Relaxed structures: Al0.625Ga0.375As/GaP0.6875Sb0.3125 on AlAs(110)

Each layer is strained to the substrate's lattice, and an alloy is one quasirandom cell.

Bulk GaP0.6875Sb0.3125, strained in its (110) plane (16 Ga, 11 P and 5 Sb atoms), relaxed in r2SCAN+rVV10:
32
Lattice="8.0115 0 0 0 11.33 0 0 0 7.9715" pbc="T T T"
Ga 3.884 0.113 1.009
P 2.006 4.249 1.03
P 6.003 4.255 1.034
Ga 0.003 5.593 1.011
Sb 6.007 9.906 1.045
Ga 4.002 5.522 1.125
P 2.006 9.912 1.068
Ga 0.132 0.016 1.16
P 0.022 1.552 2.936
Ga 2.02 8.349 2.887
P 3.983 1.527 2.973
Ga 1.995 2.876 2.979
Ga 6.015 2.855 2.961
P 0.018 6.967 2.971
P 3.973 6.954 2.962
Ga 5.978 8.21 2.982
Ga 8.005 0.16 4.784
Ga 3.983 5.547 4.839
P 2.007 4.244 4.938
P 6.003 4.248 4.945
Sb 5.997 9.914 4.925
Ga 3.995 0.248 4.997
Ga 0.029 5.617 4.974
Sb 2.001 9.925 4.954
Sb 0.01 1.495 6.99
P 3.975 1.547 7.009
Ga 2.109 2.998 6.972
Ga 5.886 2.97 7
P 0.051 6.964 7.003
Sb 3.995 7.006 6.987
Ga 6.187 8.372 6.972
Ga 1.871 8.51 7.124

A superlattice of the two layers (20 Al, 32 As, 44 Ga, 22 P and 10 Sb atoms), relaxed in r2SCAN:
128
Lattice="8.0115 0 0 0 11.33 0 0 0 31.946" pbc="T T T"
Al 4.006 0.056 0.896
As 1.997 4.24 1.024
As 6.014 4.243 1.017
Al 0.001 5.674 0.959
As 2.016 9.916 1.044
As 5.994 9.921 1.077
Al -0.001 11.28 1.133
Ga 4.005 5.6 1.166
As 4.005 1.399 2.97
Al 2 2.812 3.012
Al 6.012 2.812 3.008
As 0 7.088 2.98
Al 2.011 8.496 3.045
As 0.001 1.407 3.086
As 4.004 7.086 3.095
Al 5.999 8.49 3.058
As 2.002 4.238 5.013
As 6.008 4.238 5.014
Ga 0 5.665 4.997
As 1.998 9.911 5.042
As 6.012 9.913 5.04
Ga 4.005 11.322 5.007
Ga 4.004 5.653 5.064
Al 0 11.326 5.075
As 4.004 1.419 7.015
Al 2.002 2.835 7.022
Al 6.007 2.835 7.028
As 0 7.07 7.016
Ga 2.004 8.489 7.037
Ga 6.006 8.487 7.024
As 0 1.424 7.054
As 4.005 7.073 7.051
As 2.001 4.24 9.03
As 6.008 4.242 9.039
Al 0 5.659 9.029
Ga 4.004 5.657 9.043
As 2.002 9.912 9.041
As 6.008 9.915 9.009
Al 4.005 11.326 9.022
Al 8.01 11.325 9.038
As 4.009 1.411 11.037
As 8.007 1.416 11.034
Al 2.004 2.819 11.029
As 4.007 7.084 11.028
As 8.009 7.081 11.03
Al 2.003 8.49 11.039
Al 6.007 8.495 10.992
Al 6.006 2.835 11.053
Al 0.003 0.011 13.038
As 2.006 4.234 13.023
Ga 0.014 5.655 13.036
Ga 3.994 5.656 13.013
As 1.999 9.918 13.038
As 6.012 9.921 12.968
Ga 4.002 0.008 13.065
As 6.008 4.241 13.069
Ga 6.008 8.417 14.886
As 0.023 1.448 15.023
As 3.98 7.056 15.009
As 3.984 1.442 15.08
Al 6.011 2.845 15.103
Al 2.002 2.883 15.064
As 0.027 7.053 15.051
Ga 2.006 8.542 15.063
Ga 0.13 0.058 17.038
P 2.006 4.249 17.011
P 6.007 4.25 17.018
Ga 0.002 5.583 17.048
Ga 4.005 5.578 16.975
P 2.006 9.913 17.022
Sb 6.014 9.903 16.99
Ga 3.886 0.055 17.121
Ga 2.013 8.347 18.837
P 0.024 1.563 18.866
P 3.979 6.953 18.875
Ga 5.996 8.21 18.932
P 3.983 1.538 19.007
Ga 2.002 2.895 18.979
Ga 6.009 2.869 18.959
P 0.024 6.961 18.986
Ga 8.008 0.161 20.715
Ga 3.985 5.562 20.783
P 2.009 4.256 20.932
P 6.003 4.258 20.932
Sb 2.004 9.925 20.908
Sb 5.999 9.915 20.889
Ga 3.997 0.248 21.003
Ga 0.029 5.623 20.978
Sb 0.009 1.489 22.937
Sb 3.997 7.018 22.939
P 3.976 1.547 23.001
Ga 2.108 2.995 22.954
Ga 5.888 2.97 22.973
P 0.048 6.976 22.992
Ga 6.187 8.39 22.959
Ga 1.87 8.516 23.086
Ga 3.88 0.115 24.957
P 2.006 4.258 24.974
P 6.004 4.262 24.967
Ga 0.003 5.599 24.959
P 2.002 9.917 25.001
Sb 6.003 9.908 25.025
Ga 0.128 0.023 25.094
Ga 4.004 5.533 25.055
Ga 2.019 8.353 26.822
P 3.98 1.534 26.907
P 0.025 1.556 26.877
Ga 1.995 2.891 26.926
Ga 6.015 2.855 26.882
P 0.02 6.971 26.915
P 3.972 6.957 26.908
Ga 5.979 8.214 26.976
Ga 8.008 0.157 28.725
P 6 4.257 28.848
Ga 3.989 5.559 28.798
Ga 4.003 0.229 28.903
P 2.003 4.255 28.892
Ga 0.009 5.63 28.913
Sb 2.002 9.92 28.887
Sb 6.006 9.911 28.936
P 4.009 1.516 30.902
Sb 8.004 1.475 30.941
Ga 2.119 2.945 30.882
Ga 5.889 2.962 30.862
P 0.003 7.002 30.931
Sb 4.018 7.017 30.957
Ga 1.868 8.455 31.029
Ga 6.162 8.468 31.074
